Relaxed point defects in Si3N4 (P63/m)

Each is one defect in a periodic cell, named by the atoms that it adds and removes. Nearby atoms may have rearranged, and its site needn't be the most stable one. Unless it was free, the lattice is the bulk crystal's, which may come from another functional.

Te in place of one N atom (N47Si36Te, charge +1), loosely relaxed in r2SCAN:
84
Lattice="3.8028 -6.5866 5.8114 -7.6056 0 5.8114 -3.8028 -6.5866 -5.8114" pbc="T T T"
N -2.764 -8.732 -2.189
N -6.166 -6.4 -2.174
N -2.438 -4.602 -2.108
N -1.288 -10.822 -0.842
Si -3.566 -9.304 -0.765
N -8.789 -6.88 -0.793
N -5.107 -8.533 -0.719
N -1.438 -6.75 -0.725
Si -6.177 -5.453 -0.716
Si -1.588 -5.019 -0.67
N -4.804 -4.41 -0.699
N -1.343 -1.953 -0.73
Si -0.909 -10.096 0.728
N -2.621 -8.922 0.733
N -7.523 -8.83 0.725
N -0.048 -8.648 0.742
Si -5.96 -8.117 0.725
Si -8.863 -7.772 0.723
Si -1.389 -7.593 0.746
N -6.159 -6.396 0.732
Si -3.999 -3.906 0.742
N -3.777 -2.197 0.708
Si -2.191 -1.51 0.72
N -2.409 -4.585 0.769
Si -2.516 -12.036 2.213
N -3.89 -11.009 2.17
Si -3.581 -9.317 2.217
N -5.123 -8.545 2.175
N -8.788 -6.863 2.238
N -1.459 -6.745 2.212
Si -6.182 -5.455 2.183
Si 1.391 -5.425 2.171
Si -1.577 -5.017 2.212
N -7.564 -4.392 2.199
N -4.81 -4.414 2.179
N 0.022 -4.37 2.19
Si -7.383 -2.669 2.182
Si 0.258 -2.652 2.162
N -1.329 -1.952 2.16
N -1.289 -10.813 2.3
Si -9.068 -5.153 2.39
N -6.275 -11.28 3.556
Si -7.843 -10.504 3.619
N 0 -8.769 3.625
N -2.801 -8.746 3.65
Si -5.978 -8.118 3.638
Si 1.599 -8.118 3.63
Si -1.391 -7.74 3.637
N -6.161 -6.394 3.644
N 1.403 -6.394 3.612
N -2.433 -4.623 3.643
Si -4.004 -3.931 3.626
N -6.56 -2.171 3.624
N -3.735 -2.242 3.586
Si -2.16 -1.535 3.626
Si -5.11 -1.222 3.588
Si -0.242 -10.472 3.651
N -7.556 -8.815 3.68
Si -8.928 -7.778 3.67
Si -5.266 -11.765 4.869
Si 1.281 -5.446 5.044
N -3.765 -10.987 5.063
Si -3.588 -9.263 5.098
N -5.188 -8.605 5.106
N -1.4 -6.809 5.082
Si -6.213 -5.43 5.083
Si -1.638 -5.1 5.077
N -7.592 -4.378 5.097
N -4.831 -4.396 5.07
N -0.075 -4.406 5.089
Si -7.355 -2.657 5.086
Te -6.956 -11.95 6.542
N -2.774 -8.777 6.54
Si -6.016 -8.105 6.542
Si -1.363 -7.768 6.52
N -6.183 -6.378 6.534
N 1.395 -6.359 6.533
N -2.481 -4.692 6.504
Si -4.018 -3.933 6.521
N -6.513 -2.159 6.529
Si -1.652 -5.128 7.925
N -5.187 -8.593 7.984
N -1.374 -6.833 7.967
N -4.829 -4.399 7.97

Te in place of one N atom (N47Si36Te, charge -1), loosely relaxed in r2SCAN:
84
Lattice="3.8028 -6.5866 5.8114 -7.6056 0 5.8114 -3.8028 -6.5866 -5.8114" pbc="T T T"
Te -3.566 -6.119 -5.11
N -2.417 -4.627 -2.298
N -2.786 -8.678 -2.213
N -6.151 -6.383 -2.204
N -1.333 -10.753 -0.818
Si -3.572 -9.237 -0.754
Si -1.588 -5.049 -0.802
N -5.153 -8.528 -0.743
N -8.694 -6.825 -0.738
N -1.38 -6.778 -0.743
Si -6.167 -5.431 -0.739
N -4.756 -4.42 -0.739
N -1.372 -1.993 -0.72
Si -0.578 -10.409 0.725
N -7.529 -8.835 0.727
N -0.002 -8.785 0.733
N -2.785 -8.732 0.724
Si -5.971 -8.099 0.722
Si -8.856 -7.754 0.727
Si -1.382 -7.701 0.717
N -6.121 -6.373 0.723
N -2.392 -4.615 0.694
Si -3.976 -3.914 0.712
N -3.799 -2.196 0.716
Si -2.226 -1.492 0.72
Si -9.081 -5.089 1.995
Si -2.558 -11.99 2.206
N -3.906 -10.944 2.203
Si -3.585 -9.25 2.195
N -5.162 -8.542 2.182
N -8.706 -6.818 2.193
N -1.384 -6.774 2.173
Si -6.168 -5.438 2.187
Si 1.398 -5.434 2.183
Si -1.573 -5.05 2.164
N -4.768 -4.419 2.164
N 0.024 -4.381 2.186
Si -7.346 -2.657 2.2
Si 0.241 -2.662 2.165
N -1.37 -1.992 2.15
Si -5.463 -11.663 2.256
N -1.314 -10.757 2.271
N -7.492 -4.36 2.257
Si -0.211 -10.485 3.596
N 0.009 -8.766 3.629
N -2.807 -8.683 3.641
Si -5.987 -8.12 3.641
Si 1.603 -8.114 3.639
Si -8.921 -7.735 3.617
Si -1.376 -7.725 3.632
N -6.122 -6.393 3.648
N 1.401 -6.383 3.64
N -2.431 -4.642 3.624
Si -3.996 -3.921 3.622
N -3.76 -2.221 3.596
Si -2.184 -1.52 3.614
Si -5.11 -1.153 3.65
Si -7.833 -10.5 3.672
N -7.57 -8.802 3.665
N -6.558 -2.124 3.661
N -6.258 -11.247 3.757
N -3.701 -10.952 5.026
Si -3.558 -9.25 5.094
N -5.17 -8.594 5.106
N -1.404 -6.784 5.084
Si -6.207 -5.437 5.082
Si 1.241 -5.408 5.067
Si -1.641 -5.073 5.104
N -7.589 -4.391 5.078
N -4.812 -4.407 5.081
N -0.095 -4.347 5.074
Si -7.362 -2.678 5.089
Si -5.298 -11.692 5.276
N -2.767 -8.724 6.549
Si -5.999 -8.127 6.547
Si -1.356 -7.718 6.55
N -6.183 -6.393 6.542
N 1.149 -6.355 6.541
Si -4.009 -3.932 6.547
N -6.491 -2.226 6.533
N -2.469 -4.686 6.571
N -5.157 -8.565 8
N -1.398 -6.791 8.019
N -4.809 -4.419 8.004

Te in place of one N atom (N47Si36Te, atomic moments summing to 0.5 μB), loosely relaxed in r2SCAN:
84
Lattice="3.8028 -6.5866 5.8114 -7.6056 0 5.8114 -3.8028 -6.5866 -5.8114" pbc="T T T"
Te -3.434 -5.892 -5.065
N -2.777 -8.696 -2.203
N -6.16 -6.384 -2.194
N -2.427 -4.619 -2.222
N -1.315 -10.778 -0.828
Si -3.571 -9.251 -0.753
N -8.736 -6.86 -0.755
N -5.138 -8.524 -0.739
N -1.394 -6.768 -0.736
Si -6.173 -5.439 -0.729
Si -1.586 -5.04 -0.749
N -4.778 -4.413 -0.722
N -1.345 -1.948 -0.719
Si -0.667 -10.294 0.729
N -7.512 -8.848 0.723
N -2.748 -8.778 0.726
N -0.016 -8.729 0.737
Si -5.96 -8.106 0.723
Si -8.836 -7.785 0.724
Si -1.395 -7.665 0.728
N -6.142 -6.384 0.725
N -2.4 -4.6 0.723
Si -3.988 -3.912 0.725
N -3.792 -2.196 0.714
Si -2.217 -1.503 0.72
N -1.344 -1.958 2.148
Si -2.548 -11.996 2.213
N -3.903 -10.962 2.189
Si -3.582 -9.266 2.199
N -5.149 -8.541 2.183
N -8.732 -6.851 2.203
N -1.404 -6.764 2.187
Si -6.181 -5.446 2.183
Si 1.392 -5.426 2.175
Si -9.103 -5.131 2.15
Si -1.574 -5.04 2.182
N -7.537 -4.377 2.225
N -4.793 -4.415 2.171
N 0.022 -4.372 2.186
Si -7.365 -2.664 2.191
Si 0.252 -2.656 2.163
N -1.314 -10.76 2.289
Si -7.837 -10.503 3.65
Si -0.224 -10.474 3.623
N 0.012 -8.764 3.634
N -2.804 -8.704 3.646
Si -5.985 -8.117 3.64
Si 1.605 -8.105 3.637
Si -8.92 -7.755 3.641
Si -1.379 -7.729 3.634
N -6.144 -6.392 3.645
N 1.401 -6.379 3.628
N -2.433 -4.639 3.63
Si -3.999 -3.928 3.622
N -3.746 -2.232 3.588
N -6.556 -2.146 3.642
Si -2.173 -1.521 3.616
Si -5.106 -1.185 3.622
N -6.268 -11.272 3.683
N -7.563 -8.811 3.672
N -3.732 -10.968 5.039
Si -5.3 -11.73 5.116
Si -3.572 -9.255 5.093
N -5.179 -8.598 5.106
N -1.391 -6.793 5.086
Si -6.212 -5.432 5.08
Si 1.248 -5.411 5.052
Si -1.639 -5.084 5.093
N -7.59 -4.38 5.083
N -4.819 -4.404 5.076
N -0.09 -4.361 5.082
Si -7.354 -2.667 5.088
N -2.772 -8.747 6.545
Si -6.002 -8.11 6.544
Si -1.364 -7.74 6.537
N -6.185 -6.383 6.537
N 1.282 -6.349 6.535
N -2.474 -4.7 6.547
Si -4.009 -3.944 6.536
N -6.491 -2.198 6.532
N -5.17 -8.572 7.995
N -1.379 -6.808 7.998
Si -1.656 -5.099 8.013
N -4.816 -4.412 7.99

Te in place of one N atom (N47Si36Te, charge -3), loosely relaxed in r2SCAN:
84
Lattice="3.8028 -6.5866 5.8114 -7.6056 0 5.8114 -3.8028 -6.5866 -5.8114" pbc="T T T"
Te -3.62 -6.413 -5.243
N -2.783 -8.698 -2.212
N -6.12 -6.39 -2.213
N -2.457 -4.643 -2.246
N -8.648 -6.856 -0.809
Si -1.617 -5.068 -0.807
N -1.168 -10.76 -0.698
Si -3.573 -9.219 -0.744
N -5.176 -8.542 -0.733
N -1.416 -6.784 -0.744
Si -6.163 -5.427 -0.749
N -4.773 -4.396 -0.717
N -1.402 -2.074 -0.733
N -7.576 -8.796 0.735
N -2.82 -8.697 0.727
N -0.01 -8.704 0.742
Si -6.014 -8.09 0.727
Si -8.971 -7.702 0.717
Si -1.393 -7.712 0.71
N -6.144 -6.363 0.717
N -2.411 -4.626 0.715
Si -3.993 -3.909 0.732
N -3.789 -2.187 0.723
Si -2.19 -1.486 0.723
Si -0.139 -10.475 0.889
Si -9.345 -4.934 1.812
Si -2.484 -11.968 2.195
N -3.871 -10.945 2.195
Si -3.59 -9.243 2.185
N -5.175 -8.536 2.184
N -8.766 -6.751 2.184
N -1.413 -6.776 2.175
Si -6.292 -5.41 2.17
Si 1.422 -5.43 2.211
Si -1.581 -5.062 2.173
N -4.828 -4.416 2.175
N 0.017 -4.42 2.218
N -7.62 -4.321 2.16
Si 0.248 -2.711 2.168
Si -7.379 -2.64 2.187
N -1.385 -2.065 2.168
Si -5.439 -11.653 2.253
N -1.231 -10.783 2.269
Si -0.198 -10.477 3.616
N -7.574 -8.775 3.65
N -2.808 -8.682 3.636
N 0.005 -8.745 3.643
Si -6 -8.095 3.641
Si -8.934 -7.696 3.587
Si -1.38 -7.717 3.627
N -6.158 -6.368 3.64
N -2.43 -4.643 3.635
Si -4.009 -3.944 3.622
N -3.762 -2.248 3.57
Si -2.19 -1.536 3.612
Si -5.111 -1.181 3.621
N -6.222 -11.23 3.749
Si -7.804 -10.484 3.724
Si 1.602 -8.096 3.653
N 1.43 -6.359 3.682
N -6.558 -2.159 3.653
N -3.692 -10.95 4.997
Si -3.567 -9.25 5.088
N -5.165 -8.552 5.107
N -1.412 -6.771 5.081
Si -6.212 -5.43 5.089
Si 1.352 -5.355 5.115
Si -1.608 -5.053 5.109
N -7.611 -4.423 5.052
N -4.799 -4.425 5.088
N -0.041 -4.337 5.078
Si -7.368 -2.721 5.088
Si -5.265 -11.748 5.249
N -2.768 -8.715 6.539
Si -1.349 -7.715 6.537
N 1.147 -6.348 6.55
N -6.432 -2.444 6.536
Si -6.018 -8.097 6.558
N -6.163 -6.358 6.554
N -2.45 -4.639 6.571
Si -4.023 -3.896 6.567
N -5.141 -8.47 8.011
N -1.413 -6.792 8.003
N -4.781 -4.424 8.045

Te in place of one N atom (N47Si36Te, charge -2, atomic moments summing to 0.5 μB), loosely relaxed in r2SCAN:
84
Lattice="3.8028 -6.5866 5.8114 -7.6056 0 5.8114 -3.8028 -6.5866 -5.8114" pbc="T T T"
Te -3.61 -6.295 -5.374
N -2.437 -4.642 -2.281
N -2.791 -8.686 -2.211
N -6.138 -6.377 -2.203
N -1.271 -10.711 -0.771
N -8.644 -6.845 -0.77
Si -1.602 -5.055 -0.802
Si -3.565 -9.237 -0.743
N -5.162 -8.538 -0.738
N -1.411 -6.775 -0.742
Si -6.193 -5.427 -0.735
N -4.78 -4.407 -0.735
N -1.407 -2.068 -0.729
N -7.55 -8.814 0.738
N -2.816 -8.702 0.732
N -0.019 -8.716 0.737
Si -5.988 -8.096 0.726
Si -8.909 -7.733 0.724
Si -1.401 -7.7 0.719
N -6.131 -6.369 0.729
N -2.405 -4.616 0.703
Si -3.99 -3.913 0.715
N -3.805 -2.193 0.721
Si -2.221 -1.5 0.716
Si -0.313 -10.452 0.761
Si -9.152 -5.035 1.949
Si -2.504 -11.975 2.198
N -3.874 -10.944 2.208
N -1.232 -10.797 2.242
Si -3.589 -9.244 2.193
N -5.169 -8.54 2.188
N -8.77 -6.789 2.194
N -1.412 -6.772 2.183
Si -6.202 -5.426 2.188
Si 1.408 -5.428 2.2
Si -1.579 -5.055 2.171
N -4.784 -4.419 2.172
N 0.017 -4.396 2.202
N -7.529 -4.348 2.233
Si 0.245 -2.683 2.167
Si -7.362 -2.649 2.2
N -1.364 -1.998 2.151
Si -5.442 -11.652 2.258
Si -0.208 -10.487 3.596
N 0.001 -8.76 3.634
N -2.806 -8.702 3.647
Si -5.994 -8.106 3.644
Si 1.596 -8.11 3.645
Si -8.938 -7.718 3.613
Si -1.384 -7.725 3.634
N -6.136 -6.38 3.648
N -2.422 -4.635 3.634
Si -3.992 -3.928 3.624
N -3.753 -2.232 3.577
Si -2.18 -1.517 3.614
Si -5.102 -1.166 3.637
N -6.239 -11.219 3.744
Si -7.822 -10.478 3.688
N -7.575 -8.776 3.651
N 1.415 -6.373 3.661
N -6.555 -2.139 3.662
N -3.742 -10.958 5.055
Si -3.578 -9.257 5.099
N -5.173 -8.564 5.111
N -1.414 -6.78 5.087
Si -6.205 -5.432 5.09
Si 1.319 -5.381 5.095
Si -1.617 -5.064 5.109
N -7.599 -4.409 5.068
N -4.8 -4.413 5.085
N -0.06 -4.351 5.083
Si -7.368 -2.702 5.09
Si -5.344 -11.734 5.286
N -2.773 -8.725 6.549
Si -1.363 -7.716 6.547
N -6.456 -2.341 6.535
Si -6.018 -8.108 6.555
N -6.169 -6.37 6.552
N 1.165 -6.357 6.555
N -2.451 -4.657 6.573
Si -4.01 -3.915 6.558
N -5.153 -8.527 8.006
N -1.407 -6.789 8.014
N -4.798 -4.415 8.02

Te in place of one N atom (N47Si36Te, charge +1), loosely relaxed in HSE06:
84
Lattice="3.8028 -6.5866 5.8114 -7.6056 0 5.8114 -3.8028 -6.5866 -5.8114" pbc="T T T"
N -2.763 -8.734 -2.187
N -6.165 -6.402 -2.173
N -2.435 -4.603 -2.114
N -1.284 -10.832 -0.837
Si -3.561 -9.307 -0.763
N -8.796 -6.873 -0.797
N -5.106 -8.537 -0.717
N -1.439 -6.749 -0.725
Si -6.18 -5.452 -0.719
Si -1.59 -5.018 -0.673
N -4.802 -4.414 -0.702
N -1.343 -1.955 -0.73
Si -0.91 -10.1 0.729
N -2.614 -8.928 0.734
N -7.533 -8.819 0.726
N -0.046 -8.655 0.743
Si -5.963 -8.117 0.726
Si -8.875 -7.757 0.723
Si -1.384 -7.596 0.746
N -6.16 -6.395 0.731
Si -3.999 -3.908 0.741
N -3.775 -2.2 0.708
Si -2.188 -1.514 0.722
N -2.409 -4.587 0.768
Si -2.519 -12.042 2.211
N -3.89 -11.01 2.171
Si -3.577 -9.319 2.216
N -5.12 -8.546 2.175
N -8.799 -6.858 2.243
N -1.456 -6.745 2.211
Si -6.186 -5.455 2.183
Si 1.391 -5.424 2.172
Si -1.576 -5.017 2.211
N -7.565 -4.391 2.196
N -4.81 -4.418 2.179
N 0.023 -4.369 2.189
Si -7.381 -2.669 2.181
Si 0.26 -2.652 2.161
N -1.328 -1.954 2.164
N -1.288 -10.824 2.298
Si -9.074 -5.147 2.377
N -6.269 -11.276 3.56
Si -7.839 -10.505 3.625
Si -0.24 -10.475 3.647
N 0 -8.773 3.623
N -2.799 -8.746 3.649
Si -5.977 -8.117 3.637
Si 1.599 -8.12 3.63
Si -1.388 -7.741 3.635
N -6.163 -6.393 3.643
N 1.405 -6.396 3.612
N -2.433 -4.622 3.641
Si -4.005 -3.931 3.626
N -6.56 -2.17 3.622
N -3.735 -2.242 3.586
Si -2.16 -1.538 3.629
Si -5.11 -1.22 3.586
N -7.553 -8.816 3.685
Si -8.927 -7.78 3.673
Si -5.27 -11.756 4.881
Si 1.281 -5.452 5.048
N -3.764 -10.985 5.063
Si -3.585 -9.262 5.098
N -5.185 -8.6 5.107
N -1.401 -6.809 5.082
Si -6.216 -5.428 5.083
Si -1.639 -5.099 5.078
N -7.594 -4.377 5.093
N -4.834 -4.393 5.071
N -0.073 -4.408 5.091
Si -7.355 -2.657 5.084
Te -6.955 -11.954 6.54
N -2.771 -8.778 6.539
Si -6.015 -8.101 6.543
Si -1.36 -7.769 6.519
N -6.181 -6.375 6.534
N 1.401 -6.365 6.534
N -2.482 -4.683 6.504
Si -4.022 -3.925 6.523
N -6.519 -2.151 6.527
Si -1.655 -5.126 7.924
N -5.185 -8.591 7.984
N -1.376 -6.83 7.966
N -4.827 -4.397 7.975

Te in place of one N atom (N47Si36Te, atomic moments summing to 0.5 μB), loosely relaxed in HSE06:
84
Lattice="3.8028 -6.5866 5.8114 -7.6056 0 5.8114 -3.8028 -6.5866 -5.8114" pbc="T T T"
Te -3.45 -5.889 -5.06
N -2.773 -8.697 -2.202
N -6.159 -6.386 -2.193
N -2.425 -4.62 -2.224
N -1.311 -10.786 -0.826
Si -3.564 -9.257 -0.754
N -8.743 -6.853 -0.76
Si -1.586 -5.039 -0.753
N -5.133 -8.528 -0.737
N -1.395 -6.767 -0.734
Si -6.178 -5.438 -0.731
N -4.778 -4.419 -0.721
N -1.344 -1.946 -0.72
Si -0.664 -10.301 0.73
N -7.518 -8.838 0.723
N -2.737 -8.788 0.726
N -0.014 -8.736 0.738
Si -5.96 -8.105 0.723
Si -8.845 -7.771 0.723
Si -1.388 -7.668 0.729
N -6.144 -6.382 0.724
N -2.397 -4.603 0.72
Si -3.986 -3.914 0.726
N -3.786 -2.198 0.713
Si -2.212 -1.5 0.721
Si -9.112 -5.128 2.145
Si -2.548 -12.001 2.212
N -3.904 -10.965 2.185
Si -3.577 -9.271 2.198
N -5.145 -8.542 2.182
N -8.738 -6.845 2.208
N -1.405 -6.764 2.187
Si -6.188 -5.446 2.183
Si 1.392 -5.424 2.176
Si -1.572 -5.038 2.181
N -7.544 -4.378 2.222
N -4.794 -4.42 2.17
N 0.022 -4.37 2.185
Si -7.365 -2.665 2.19
Si 0.254 -2.654 2.163
N -1.341 -1.955 2.152
N -1.314 -10.768 2.289
Si -0.223 -10.478 3.623
N 0.011 -8.768 3.633
N -2.803 -8.704 3.646
Si -5.983 -8.116 3.639
Si 1.604 -8.107 3.637
Si -8.917 -7.756 3.643
Si -1.377 -7.731 3.634
N -6.146 -6.391 3.645
N 1.401 -6.381 3.626
N -2.431 -4.637 3.629
Si -3.999 -3.928 3.622
N -3.746 -2.233 3.586
N -6.556 -2.145 3.639
Si -2.172 -1.523 3.619
Si -5.105 -1.184 3.618
N -6.265 -11.272 3.685
Si -7.834 -10.505 3.652
N -7.559 -8.813 3.676
N -3.738 -10.968 5.038
Si -5.308 -11.724 5.122
Si -3.572 -9.256 5.092
N -5.178 -8.595 5.108
N -1.392 -6.793 5.085
Si -6.214 -5.43 5.081
Si 1.251 -5.416 5.054
Si -1.641 -5.083 5.094
N -7.592 -4.378 5.083
N -4.821 -4.402 5.076
N -0.089 -4.365 5.083
Si -7.353 -2.664 5.087
N -2.77 -8.75 6.544
Si -6.003 -8.108 6.545
Si -1.359 -7.742 6.536
N -6.184 -6.38 6.538
N 1.283 -6.351 6.535
N -2.474 -4.694 6.548
Si -4.011 -3.937 6.536
N -6.497 -2.185 6.53
N -5.169 -8.571 7.994
N -1.38 -6.807 7.994
Si -1.658 -5.098 8.015
N -4.815 -4.41 7.991

Te in place of one N atom (N47Si36Te, charge -1), loosely relaxed in HSE06:
84
Lattice="3.8028 -6.5866 5.8114 -7.6056 0 5.8114 -3.8028 -6.5866 -5.8114" pbc="T T T"
Te -3.586 -6.118 -5.102
N -2.416 -4.625 -2.3
N -2.783 -8.679 -2.213
N -6.153 -6.384 -2.202
N -1.331 -10.759 -0.815
Si -3.565 -9.241 -0.755
Si -1.587 -5.046 -0.807
N -5.146 -8.529 -0.74
N -8.704 -6.823 -0.739
N -1.38 -6.776 -0.742
Si -6.173 -5.43 -0.74
N -4.756 -4.425 -0.738
N -1.369 -1.984 -0.72
Si -0.572 -10.417 0.727
N -7.529 -8.83 0.727
N 0 -8.792 0.734
N -2.774 -8.741 0.723
Si -5.97 -8.098 0.723
Si -8.858 -7.749 0.727
Si -1.375 -7.703 0.717
N -6.124 -6.373 0.722
N -2.39 -4.614 0.691
Si -3.975 -3.915 0.712
N -3.793 -2.197 0.716
Si -2.221 -1.487 0.721
Si -9.09 -5.09 1.99
Si -2.558 -11.992 2.206
N -3.907 -10.946 2.201
Si -3.578 -9.255 2.194
N -5.156 -8.543 2.182
N -8.709 -6.816 2.194
N -1.384 -6.773 2.172
Si -6.174 -5.438 2.187
Si 1.396 -5.431 2.183
Si -1.571 -5.048 2.163
N -4.77 -4.423 2.164
N 0.024 -4.376 2.184
Si -7.346 -2.659 2.198
Si 0.243 -2.658 2.164
N -1.367 -1.987 2.154
Si -5.465 -11.663 2.259
N -1.317 -10.757 2.272
N -7.5 -4.362 2.254
Si -0.211 -10.489 3.596
N 0.009 -8.769 3.628
N -2.806 -8.683 3.641
Si -5.986 -8.12 3.641
Si 1.602 -8.115 3.638
Si -8.919 -7.735 3.619
Si -1.374 -7.725 3.631
N -6.124 -6.393 3.648
N 1.4 -6.384 3.638
N -2.428 -4.64 3.623
Si -3.995 -3.921 3.621
N -3.759 -2.222 3.597
Si -2.183 -1.52 3.618
Si -5.109 -1.152 3.648
Si -7.832 -10.503 3.676
N -7.568 -8.804 3.667
N -6.557 -2.124 3.658
N -6.259 -11.253 3.76
N -3.708 -10.953 5.026
Si -3.558 -9.251 5.093
N -5.17 -8.595 5.108
N -1.403 -6.784 5.083
Si -6.209 -5.435 5.082
Si 1.244 -5.411 5.067
Si -1.641 -5.073 5.105
N -7.589 -4.386 5.077
N -4.812 -4.405 5.082
N -0.093 -4.35 5.075
Si -7.361 -2.673 5.088
Si -5.304 -11.691 5.281
N -2.765 -8.725 6.548
Si -6.001 -8.125 6.547
Si -1.351 -7.719 6.548
N -6.184 -6.391 6.542
N 1.146 -6.355 6.541
Si -4.009 -3.929 6.548
N -6.495 -2.213 6.532
N -2.468 -4.683 6.573
N -5.158 -8.567 7.998
N -1.399 -6.791 8.017
N -4.807 -4.418 8.005

Te in place of one N atom (N47Si36Te, charge -2, atomic moments summing to 0.5 μB), relaxed in HSE06:
84
Lattice="3.8028 -6.5866 5.8114 -7.6056 0 5.8114 -3.8028 -6.5866 -5.8114" pbc="T T T"
Te -3.619 -6.287 -5.373
N -2.435 -4.639 -2.288
N -2.789 -8.688 -2.21
N -6.141 -6.376 -2.203
N -1.272 -10.716 -0.767
N -8.649 -6.844 -0.768
Si -1.601 -5.049 -0.808
Si -3.56 -9.243 -0.744
N -5.155 -8.538 -0.737
N -1.413 -6.771 -0.741
Si -6.2 -5.427 -0.736
N -4.781 -4.413 -0.738
N -1.406 -2.064 -0.729
N -7.549 -8.81 0.739
N -2.814 -8.705 0.732
N -0.023 -8.719 0.737
Si -5.985 -8.095 0.725
Si -8.91 -7.729 0.725
Si -1.402 -7.699 0.719
N -6.13 -6.368 0.728
N -2.402 -4.615 0.699
Si -3.989 -3.914 0.712
N -3.8 -2.195 0.72
Si -2.217 -1.498 0.717
Si -0.307 -10.457 0.755
Si -9.147 -5.041 1.95
Si -2.504 -11.977 2.197
N -3.875 -10.946 2.207
N -1.231 -10.798 2.234
Si -3.587 -9.248 2.193
N -5.166 -8.539 2.189
N -8.773 -6.79 2.196
N -1.416 -6.77 2.182
Si -6.204 -5.426 2.187
Si 1.407 -5.427 2.201
Si -1.579 -5.052 2.169
N -4.783 -4.423 2.17
N 0.018 -4.393 2.2
N -7.53 -4.347 2.233
Si 0.248 -2.679 2.166
Si -7.36 -2.648 2.199
N -1.36 -1.991 2.153
Si -5.443 -11.652 2.262
Si -0.209 -10.489 3.591
N 0 -8.762 3.632
N -2.808 -8.702 3.647
Si -5.995 -8.106 3.645
Si 1.595 -8.112 3.644
Si -8.937 -7.719 3.617
Si -1.384 -7.726 3.633
N -6.137 -6.379 3.648
N -2.421 -4.635 3.633
Si -3.991 -3.928 3.624
N -3.75 -2.232 3.577
Si -2.178 -1.515 3.616
Si -5.101 -1.165 3.636
N -6.241 -11.223 3.748
Si -7.822 -10.482 3.694
N -7.574 -8.778 3.655
N 1.414 -6.375 3.66
N -6.554 -2.136 3.66
N -3.75 -10.958 5.059
Si -3.579 -9.257 5.1
N -5.174 -8.565 5.112
N -1.414 -6.781 5.086
Si -6.207 -5.429 5.09
Si 1.321 -5.385 5.096
Si -1.618 -5.064 5.111
N -7.598 -4.402 5.068
N -4.8 -4.412 5.085
N -0.06 -4.356 5.084
Si -7.366 -2.693 5.091
Si -5.351 -11.737 5.293
N -2.771 -8.725 6.548
Si -1.358 -7.717 6.547
N -6.457 -2.33 6.536
Si -6.022 -8.11 6.555
N -6.17 -6.369 6.552
N 1.166 -6.359 6.556
N -2.452 -4.657 6.576
Si -4.011 -3.912 6.559
N -5.156 -8.532 8.005
N -1.408 -6.789 8.013
N -4.796 -4.417 8.022

Te in place of one N atom (N47Si36Te, charge -3), loosely relaxed in HSE06:
84
Lattice="3.8028 -6.5866 5.8114 -7.6056 0 5.8114 -3.8028 -6.5866 -5.8114" pbc="T T T"
Te -3.63 -6.408 -5.265
N -2.782 -8.696 -2.211
N -6.122 -6.391 -2.212
N -2.455 -4.642 -2.247
N -8.64 -6.858 -0.81
Si -6.171 -5.43 -0.75
Si -1.615 -5.06 -0.808
N -1.171 -10.754 -0.695
Si -3.565 -9.226 -0.745
N -5.167 -8.539 -0.731
N -1.416 -6.779 -0.744
N -4.775 -4.402 -0.718
N -1.404 -2.072 -0.731
N -7.577 -8.788 0.736
N -2.82 -8.697 0.728
N -0.012 -8.711 0.739
Si -6.011 -8.089 0.727
Si -8.974 -7.695 0.716
Si -1.393 -7.713 0.708
N -6.143 -6.361 0.718
N -2.409 -4.625 0.716
Si -3.993 -3.912 0.733
N -3.786 -2.191 0.725
Si -2.189 -1.487 0.725
Si -0.136 -10.484 0.888
Si -9.347 -4.935 1.818
Si -2.482 -11.973 2.194
N -3.871 -10.95 2.194
Si -3.588 -9.248 2.184
N -5.171 -8.535 2.185
N -1.413 -6.775 2.174
N -8.779 -6.746 2.181
Si -6.298 -5.409 2.17
Si 1.422 -5.428 2.213
Si -1.577 -5.059 2.173
N -4.831 -4.422 2.176
N 0.02 -4.413 2.218
N -7.628 -4.322 2.155
Si 0.252 -2.702 2.167
Si -7.379 -2.642 2.186
N -1.378 -2.053 2.168
Si -5.441 -11.654 2.256
N -1.229 -10.79 2.265
Si -0.198 -10.481 3.614
N -7.575 -8.772 3.65
N -2.81 -8.686 3.635
N 0.003 -8.748 3.641
Si -6 -8.094 3.642
Si -8.936 -7.693 3.587
Si -1.381 -7.718 3.626
N -6.161 -6.365 3.64
N -2.427 -4.645 3.636
Si -4.007 -3.946 3.621
N -3.757 -2.251 3.568
Si -2.187 -1.535 3.614
Si -5.108 -1.185 3.618
Si -7.804 -10.482 3.727
Si 1.599 -8.099 3.653
N 1.43 -6.36 3.682
N -6.556 -2.159 3.651
N -6.225 -11.233 3.751
N -3.699 -10.952 4.995
Si -3.569 -9.252 5.088
N -5.168 -8.554 5.108
N -1.413 -6.773 5.08
Si -6.215 -5.426 5.091
Si 1.36 -5.359 5.119
Si -1.606 -5.054 5.111
N -7.609 -4.412 5.056
N -4.798 -4.424 5.09
N -0.038 -4.344 5.081
Si -7.364 -2.708 5.093
Si -5.269 -11.755 5.247
N -2.767 -8.716 6.538
Si -1.346 -7.716 6.537
N -6.426 -2.435 6.54
Si -6.021 -8.098 6.558
N -6.165 -6.358 6.554
N 1.146 -6.353 6.552
N -2.452 -4.639 6.573
Si -4.025 -3.891 6.568
N -5.145 -8.475 8.01
N -1.415 -6.793 8.002
N -4.779 -4.422 8.046
